Relaxed structures from a DFT study of the ligand transfer F* + SiHCl(CH3)2 → Cl* + SiHF(CH3)2, which hands Cl to a top Zr atom (originally bonded to 5 F and 3 O) on fluorinated monoclinic ZrO2(-111), with 18.0 F per nm²

They can include metastable forms and reference structures, such as a clean host or a free molecule. Learned potentials proposed many of the starting structures, and made any amorphous part.

A slab (C2ClF48H7O48SiZr36), relaxed in r2SCAN+rVV10 with the first 48 atoms held:
143
Lattice="11.9703 0 0 -4.9808 11.1149 0 0 0 27.5" pbc="T T F"
F 9.416 1.998 6.005
F 3.769 5.708 6.004
F -1.879 9.416 6
F 6.556 1.361 6.582
F 0.907 5.067 6.582
F 7.224 8.771 6.582
F 2.499 2.951 6.812
F 8.819 6.657 6.812
F 3.168 10.36 6.813
F -0.054 2.424 6.918
F 6.268 6.127 6.92
F 0.618 9.832 6.919
F 1.662 0.015 7.116
F 7.983 3.722 7.116
F 2.332 7.427 7.116
F 10.669 0.321 7.457
F 5.018 4.027 7.456
F -0.633 7.733 7.457
Zr 9.733 2.516 7.792
Zr 4.082 6.221 7.793
Zr -1.568 9.925 7.79
O 4.276 0.652 7.855
O -1.375 4.358 7.854
O 4.945 8.062 7.856
Zr 6.382 0.217 8.083
Zr 0.73 3.923 8.081
Zr 7.05 7.628 8.082
Zr 3.832 2.529 8.253
Zr -1.818 6.235 8.253
Zr 4.502 9.94 8.254
F 8.421 0.907 8.529
F 2.77 4.612 8.528
F -2.88 8.319 8.529
Zr 0.496 0.382 8.725
Zr 6.815 4.087 8.724
Zr 1.165 7.793 8.724
F 1.828 2.098 8.913
F 8.149 5.802 8.914
F 2.499 9.507 8.915
O 5.924 2.207 8.965
O 0.273 5.912 8.964
O 6.593 9.617 8.966
O -0.662 2.122 9.224
O 5.658 5.827 9.225
O 0.008 9.533 9.225
O 8.57 3.279 9.473
O 2.92 6.984 9.473
O -2.73 10.69 9.473
O 3.851 2.962 10.201
O -1.797 6.675 10.195
O 4.521 10.373 10.207
O 6.665 0.248 10.533
O 1.008 3.948 10.516
O 7.324 7.652 10.515
O 0.222 0.289 10.843
O 6.548 3.99 10.841
O 0.893 7.7 10.841
Zr 5.543 2.029 11.144
Zr -0.089 5.725 11.124
Zr 6.227 9.432 11.141
O 4.248 0.463 11.304
Zr -0.28 2.366 11.334
O -1.404 4.169 11.295
Zr 6.034 6.066 11.329
O 4.924 7.87 11.32
Zr 0.391 9.781 11.344
Zr 8.614 3.544 11.528
O 4.066 5.443 11.544
Zr 2.954 7.243 11.541
Zr -2.693 10.95 11.546
O 9.719 1.735 11.57
O -1.57 9.148 11.578
Zr -2.876 7.587 11.744
Zr 8.435 0.16 11.764
Zr 2.786 3.881 11.763
O 1.782 1.907 12.028
O 8.096 5.612 12.031
O 2.451 9.314 12.041
O 7.323 1.958 12.398
O 1.666 5.663 12.376
O -3.973 9.367 12.366
O 4.495 2.95 12.698
O -1.182 6.625 12.675
O 5.143 10.324 12.715
O -0.244 2.664 13.39
O 6.044 6.272 13.402
O 0.449 10.102 13.409
O 3.314 7.466 13.643
O 2.655 0.086 13.662
O 8.958 3.779 13.651
F 0.175 0.12 13.945
O 2.39 3.7 13.909
O -3.254 7.388 13.894
O 3.088 11.084 13.937
F 0.816 7.538 13.95
Zr 1.502 1.828 14.13
F 6.49 3.771 14.148
Zr 7.812 5.524 14.139
Zr 2.18 9.216 14.152
F -0.11 5 14.356
F 6.261 8.649 14.352
F 5.548 1.372 14.463
Zr -1.178 7.07 14.621
Zr 7.681 1.974 14.661
Zr 4.44 3.387 14.705
Zr 5.206 10.765 14.687
Zr 1.933 5.714 14.769
Zr -3.667 9.383 14.791
O 9.748 1.558 14.898
O -1.554 8.966 14.946
O 4.007 5.295 15.019
Zr -1.406 3.41 15.1
Zr 4.902 7.098 15.096
Zr -0.73 10.826 15.115
F 3.242 1.856 15.438
F -2.36 5.556 15.423
F 4.01 9.208 15.366
F 0.322 2.169 15.748
F 6.682 5.96 15.761
F 1.03 9.618 15.765
F 2.662 7.242 15.94
F 8.418 3.41 15.966
F 6.668 10.283 16.021
F -2.833 10.824 16
F 0.15 6.668 16.066
F 7.321 0.995 16.26
F 5.461 3.161 16.326
F 1.754 4.559 16.272
F 8.225 8.196 16.28
H 4.564 11.088 16.834
F 4.576 0.185 16.916
F -1.094 3.87 16.907
F 5.154 7.57 16.913
H 3.085 8.876 18.147
H 1.941 10.242 18.103
Si 4.251 11.034 18.318
H 8.077 2.084 18.438
C 2.853 9.858 18.564
H 9.824 2.287 18.679
C 8.966 1.651 18.901
Cl 5.971 10.28 19.142
H 2.673 9.732 19.635
H 8.825 1.644 19.984

A slab (C2ClF48H7O48SiZr36), relaxed in r2SCAN+rVV10 with the first 48 atoms held:
143
Lattice="11.9703 0 0 -4.9808 11.1149 0 0 0 27.5" pbc="T T F"
F 9.416 1.998 6.005
F 3.769 5.708 6.004
F -1.879 9.416 6
F 6.556 1.361 6.582
F 0.907 5.067 6.582
F 7.224 8.771 6.582
F 2.499 2.951 6.812
F 8.819 6.657 6.812
F 3.168 10.36 6.813
F -0.054 2.424 6.918
F 6.268 6.127 6.92
F 0.618 9.832 6.919
F 1.662 0.015 7.116
F 7.983 3.722 7.116
F 2.332 7.427 7.116
F 10.669 0.321 7.457
F 5.018 4.027 7.456
F -0.633 7.733 7.457
Zr 9.733 2.516 7.792
Zr 4.082 6.221 7.793
Zr -1.568 9.925 7.79
O 4.276 0.652 7.855
O -1.375 4.358 7.854
O 4.945 8.062 7.856
Zr 6.382 0.217 8.083
Zr 0.73 3.923 8.081
Zr 7.05 7.628 8.082
Zr 3.832 2.529 8.253
Zr -1.818 6.235 8.253
Zr 4.502 9.94 8.254
F 8.421 0.907 8.529
F 2.77 4.612 8.528
F -2.88 8.319 8.529
Zr 0.496 0.382 8.725
Zr 6.815 4.087 8.724
Zr 1.165 7.793 8.724
F 1.828 2.098 8.913
F 8.149 5.802 8.914
F 2.499 9.507 8.915
O 5.924 2.207 8.965
O 0.273 5.912 8.964
O 6.593 9.617 8.966
O -0.662 2.122 9.224
O 5.658 5.827 9.225
O 0.008 9.533 9.225
O 8.57 3.279 9.473
O 2.92 6.984 9.473
O -2.73 10.69 9.473
O 3.853 2.962 10.197
O -1.798 6.675 10.195
O 4.522 10.375 10.208
O 6.664 0.243 10.528
O 1.005 3.944 10.506
O 7.322 7.657 10.516
O 0.223 0.289 10.842
O 6.546 3.99 10.84
O 0.894 7.701 10.839
Zr 5.557 2.02 11.13
Zr -0.092 5.724 11.122
Zr 6.221 9.435 11.142
O 4.251 0.463 11.31
Zr -0.283 2.363 11.333
O -1.402 4.167 11.294
Zr 6.036 6.069 11.333
O 4.92 7.871 11.32
Zr 0.391 9.775 11.342
Zr 8.61 3.544 11.537
Zr 2.953 7.242 11.542
Zr -2.692 10.951 11.544
O 9.723 1.737 11.569
O 4.07 5.44 11.555
O -1.574 9.148 11.57
Zr 2.772 3.884 11.744
Zr -2.878 7.589 11.744
Zr 8.432 0.169 11.774
O 1.782 1.909 12.03
O 8.094 5.617 12.026
O 2.456 9.31 12.043
O 7.327 1.956 12.388
O 1.663 5.66 12.36
O -3.974 9.371 12.371
O 4.479 2.94 12.677
O -1.176 6.629 12.676
O 5.139 10.333 12.718
O -0.24 2.658 13.395
O 6.058 6.314 13.404
O 0.433 10.055 13.403
O 8.988 3.809 13.645
O 2.655 0.084 13.667
O 3.311 7.447 13.655
F 0.172 0.128 13.946
O 2.403 3.705 13.897
O -3.245 7.394 13.894
O 3.07 11.091 13.936
F 6.5 3.804 13.978
F 0.837 7.516 13.96
Zr 1.513 1.832 14.135
Zr 7.829 5.53 14.141
Zr 2.18 9.219 14.148
F 5.538 1.307 14.362
F -0.094 4.995 14.361
F 6.258 8.67 14.356
Zr 4.484 3.374 14.632
Zr -1.16 7.067 14.621
Zr 7.606 1.983 14.738
Zr 5.191 10.78 14.687
Zr 1.954 5.698 14.785
Zr -3.673 9.391 14.78
O 9.706 1.567 14.923
O 4.05 5.255 15.032
O -1.566 8.955 14.97
Zr -1.413 3.403 15.079
Zr 4.913 7.091 15.092
Zr -0.729 10.806 15.114
F 3.283 1.883 15.431
F -2.347 5.569 15.434
F 4.008 9.207 15.357
F 0.328 2.156 15.749
F 6.675 5.9 15.759
F 1.015 9.593 15.758
F 8.39 3.447 15.955
F 2.732 7.177 15.976
F 6.667 10.309 16.024
F -2.83 10.836 16
F 5.776 3.005 16.096
F 0.18 6.658 16.067
F 7.341 0.896 16.27
F 1.771 4.534 16.279
F 8.188 8.211 16.277
H 4.563 11.069 16.831
F 4.592 0.219 16.895
F -1.122 3.833 16.902
F 5.249 7.615 16.885
Si 4.432 10.954 18.334
H 8.021 1.856 18.55
H 6.218 9.283 18.544
Cl 2.885 9.634 18.584
H 9.747 2.246 18.673
H 6.839 10.927 18.777
C 8.977 1.523 18.954
C 6.006 10.254 18.993
H 8.906 1.507 20.044
H 5.934 10.13 20.076

A slab (C2ClF48H7O48SiZr36), relaxed in r2SCAN+rVV10 with the first 48 atoms held:
143
Lattice="11.9703 0 0 -4.9808 11.1149 0 0 0 27.5" pbc="T T F"
F 9.416 1.998 6.005
F 3.769 5.708 6.004
F -1.879 9.416 6
F 6.556 1.361 6.582
F 0.907 5.067 6.582
F 7.224 8.771 6.582
F 2.499 2.951 6.812
F 8.819 6.657 6.812
F 3.168 10.36 6.813
F -0.054 2.424 6.918
F 6.268 6.127 6.92
F 0.618 9.832 6.919
F 1.662 0.015 7.116
F 7.983 3.722 7.116
F 2.332 7.427 7.116
F 10.669 0.321 7.457
F 5.018 4.027 7.456
F -0.633 7.733 7.457
Zr 9.733 2.516 7.792
Zr 4.082 6.221 7.793
Zr -1.568 9.925 7.79
O 4.276 0.652 7.855
O -1.375 4.358 7.854
O 4.945 8.062 7.856
Zr 6.382 0.217 8.083
Zr 0.73 3.923 8.081
Zr 7.05 7.628 8.082
Zr 3.832 2.529 8.253
Zr -1.818 6.235 8.253
Zr 4.502 9.94 8.254
F 8.421 0.907 8.529
F 2.77 4.612 8.528
F -2.88 8.319 8.529
Zr 0.496 0.382 8.725
Zr 6.815 4.087 8.724
Zr 1.165 7.793 8.724
F 1.828 2.098 8.913
F 8.149 5.802 8.914
F 2.499 9.507 8.915
O 5.924 2.207 8.965
O 0.273 5.912 8.964
O 6.593 9.617 8.966
O -0.662 2.122 9.224
O 5.658 5.827 9.225
O 0.008 9.533 9.225
O 8.57 3.279 9.473
O 2.92 6.984 9.473
O -2.73 10.69 9.473
O 3.853 2.96 10.197
O -1.798 6.675 10.195
O 4.521 10.376 10.209
O 6.664 0.243 10.529
O 1.005 3.943 10.506
O 7.32 7.658 10.515
O 0.223 0.29 10.842
O 6.545 3.99 10.84
O 0.894 7.701 10.838
Zr 5.56 2.019 11.129
Zr -0.094 5.723 11.121
Zr 6.219 9.436 11.143
O 4.252 0.464 11.312
Zr -0.283 2.363 11.335
O -1.401 4.167 11.293
Zr 6.036 6.069 11.331
O 4.919 7.871 11.321
Zr 0.389 9.775 11.339
Zr 8.61 3.544 11.541
Zr 2.953 7.238 11.54
Zr -2.693 10.952 11.543
O 9.724 1.737 11.57
O 4.07 5.438 11.554
O -1.576 9.149 11.568
Zr 2.771 3.882 11.744
Zr -2.879 7.59 11.742
Zr 8.433 0.173 11.777
O 1.782 1.908 12.033
O 8.093 5.619 12.024
O 2.456 9.309 12.039
O 7.328 1.957 12.389
O 1.663 5.657 12.358
O -3.975 9.373 12.369
O 4.48 2.941 12.677
O -1.177 6.632 12.674
O 5.137 10.332 12.72
O -0.241 2.656 13.399
O 6.058 6.314 13.402
O 0.428 10.046 13.404
O 8.997 3.818 13.643
O 2.656 0.082 13.667
O 3.31 7.438 13.654
F 0.171 0.127 13.946
O 2.405 3.702 13.899
O -3.245 7.398 13.889
O 3.068 11.09 13.938
F 6.505 3.806 13.973
F 0.839 7.513 13.957
Zr 1.511 1.831 14.141
Zr 7.833 5.531 14.139
Zr 2.182 9.216 14.136
F 5.539 1.298 14.353
F -0.095 4.998 14.356
F 6.258 8.668 14.357
Zr 4.49 3.372 14.627
Zr -1.158 7.065 14.62
Zr 5.19 10.78 14.691
Zr 7.599 1.979 14.766
Zr 1.952 5.693 14.784
Zr -3.673 9.39 14.779
O 9.701 1.562 14.943
O 4.054 5.25 15.032
O -1.564 8.954 14.975
Zr -1.413 3.4 15.09
Zr 4.914 7.086 15.083
Zr -0.73 10.803 15.107
F 4.004 9.196 15.346
F 3.293 1.881 15.432
F -2.357 5.584 15.434
F 0.326 2.151 15.753
F 6.673 5.907 15.757
F 1.031 9.59 15.759
F 8.401 3.456 15.954
F 2.733 7.172 15.981
F 6.67 10.307 16.024
F -2.83 10.84 15.996
F 5.805 2.982 16.077
F 0.186 6.661 16.063
F 7.335 0.868 16.279
F 1.78 4.534 16.281
F 8.187 8.21 16.276
H 4.549 11.001 16.818
F 4.598 0.199 16.896
F -1.066 3.918 16.872
F 5.226 7.615 16.887
H 3.019 8.849 18.191
H 2.014 10.315 18.219
Si 4.413 10.854 18.317
H 6.178 9.181 18.588
C 2.903 9.842 18.634
H 6.835 10.82 18.731
Cl 9.151 1.69 18.909
C 5.992 10.179 18.989
H 2.761 9.716 19.71
H 5.93 10.114 20.077

A slab (ClF47O48Zr36), relaxed in r2SCAN+rVV10 with the first 48 atoms held:
132
Lattice="11.9703 0 0 -4.9808 11.1149 0 0 0 27.5" pbc="T T F"
F 9.416 1.998 6.005
F 3.769 5.708 6.004
F -1.879 9.416 6
F 6.556 1.361 6.582
F 0.907 5.067 6.582
F 7.224 8.771 6.582
F 2.499 2.951 6.812
F 8.819 6.657 6.812
F 3.168 10.36 6.813
F -0.054 2.424 6.918
F 6.268 6.127 6.92
F 0.618 9.832 6.919
F 1.662 0.015 7.116
F 7.983 3.722 7.116
F 2.332 7.427 7.116
F 10.669 0.321 7.457
F 5.018 4.027 7.456
F -0.633 7.733 7.457
Zr 9.733 2.516 7.792
Zr 4.082 6.221 7.793
Zr -1.568 9.925 7.79
O 4.276 0.652 7.855
O -1.375 4.358 7.854
O 4.945 8.062 7.856
Zr 6.382 0.217 8.083
Zr 0.73 3.923 8.081
Zr 7.05 7.628 8.082
Zr 3.832 2.529 8.253
Zr -1.818 6.235 8.253
Zr 4.502 9.94 8.254
F 8.421 0.907 8.529
F 2.77 4.612 8.528
F -2.88 8.319 8.529
Zr 0.496 0.382 8.725
Zr 6.815 4.087 8.724
Zr 1.165 7.793 8.724
F 1.828 2.098 8.913
F 8.149 5.802 8.914
F 2.499 9.507 8.915
O 5.924 2.207 8.965
O 0.273 5.912 8.964
O 6.593 9.617 8.966
O -0.662 2.122 9.224
O 5.658 5.827 9.225
O 0.008 9.533 9.225
O 8.57 3.279 9.473
O 2.92 6.984 9.473
O -2.73 10.69 9.473
O 3.853 2.966 10.205
O -1.798 6.674 10.196
O 4.52 10.371 10.202
O 6.662 0.249 10.526
O 1.011 3.95 10.522
O 7.324 7.65 10.512
O 0.222 0.289 10.841
O 6.547 3.991 10.843
O 0.892 7.699 10.841
Zr 5.544 2.029 11.146
Zr -0.088 5.725 11.125
Zr 6.228 9.428 11.129
O 4.248 0.461 11.293
Zr -0.278 2.366 11.336
O -1.402 4.17 11.299
Zr 6.032 6.065 11.335
O 4.922 7.87 11.316
Zr 0.388 9.779 11.344
Zr 8.613 3.545 11.531
Zr 2.954 7.248 11.547
Zr -2.693 10.951 11.543
O 9.719 1.736 11.565
O 4.067 5.441 11.559
O -1.572 9.145 11.583
Zr 8.425 0.167 11.747
Zr -2.882 7.587 11.746
Zr 2.786 3.875 11.771
O 1.788 1.903 12.027
O 8.096 5.613 12.035
O 2.439 9.317 12.046
O 7.323 1.963 12.399
O 1.67 5.663 12.38
O -3.982 9.367 12.365
O 4.501 2.924 12.714
O -1.189 6.629 12.676
O 5.145 10.328 12.691
O -0.226 2.663 13.386
O 6.049 6.285 13.406
O 0.442 10.118 13.412
O 2.66 0.083 13.648
O 3.319 7.494 13.646
O 8.954 3.771 13.653
O 2.397 3.692 13.915
O -3.263 7.395 13.901
F 0.816 7.544 13.925
O 3.079 11.095 13.902
F 0.168 0.107 13.97
Zr 1.507 1.819 14.137
F 6.498 3.767 14.145
Zr 7.812 5.526 14.146
Zr 2.169 9.225 14.171
F -0.107 5.003 14.338
F 6.232 8.675 14.355
F 5.619 1.357 14.546
Zr -1.175 7.09 14.614
Zr 5.16 10.772 14.638
Zr 7.714 1.984 14.685
Zr 4.456 3.391 14.713
O 9.777 1.578 14.848
Zr 1.933 5.712 14.769
Zr -3.707 9.394 14.786
O 4.011 5.297 15.005
O -1.61 8.974 14.975
Zr -1.384 3.425 15.102
Zr 4.895 7.106 15.111
Zr -0.749 10.816 15.104
F 3.273 1.842 15.425
F -2.345 5.572 15.412
F 3.988 9.243 15.402
F 0.337 2.199 15.749
F 0.942 9.523 15.749
F 6.68 5.955 15.763
F 2.672 7.236 15.935
F 8.427 3.446 15.956
F 0.163 6.665 16.043
F -2.936 10.88 15.96
F 6.492 10.347 16.073
F 5.488 3.171 16.33
F 1.759 4.559 16.27
F 8.116 8.249 16.291
Cl 7.65 0.706 16.732
F 4.498 0.126 16.92
F -1.087 3.892 16.902
F 5.155 7.554 16.922
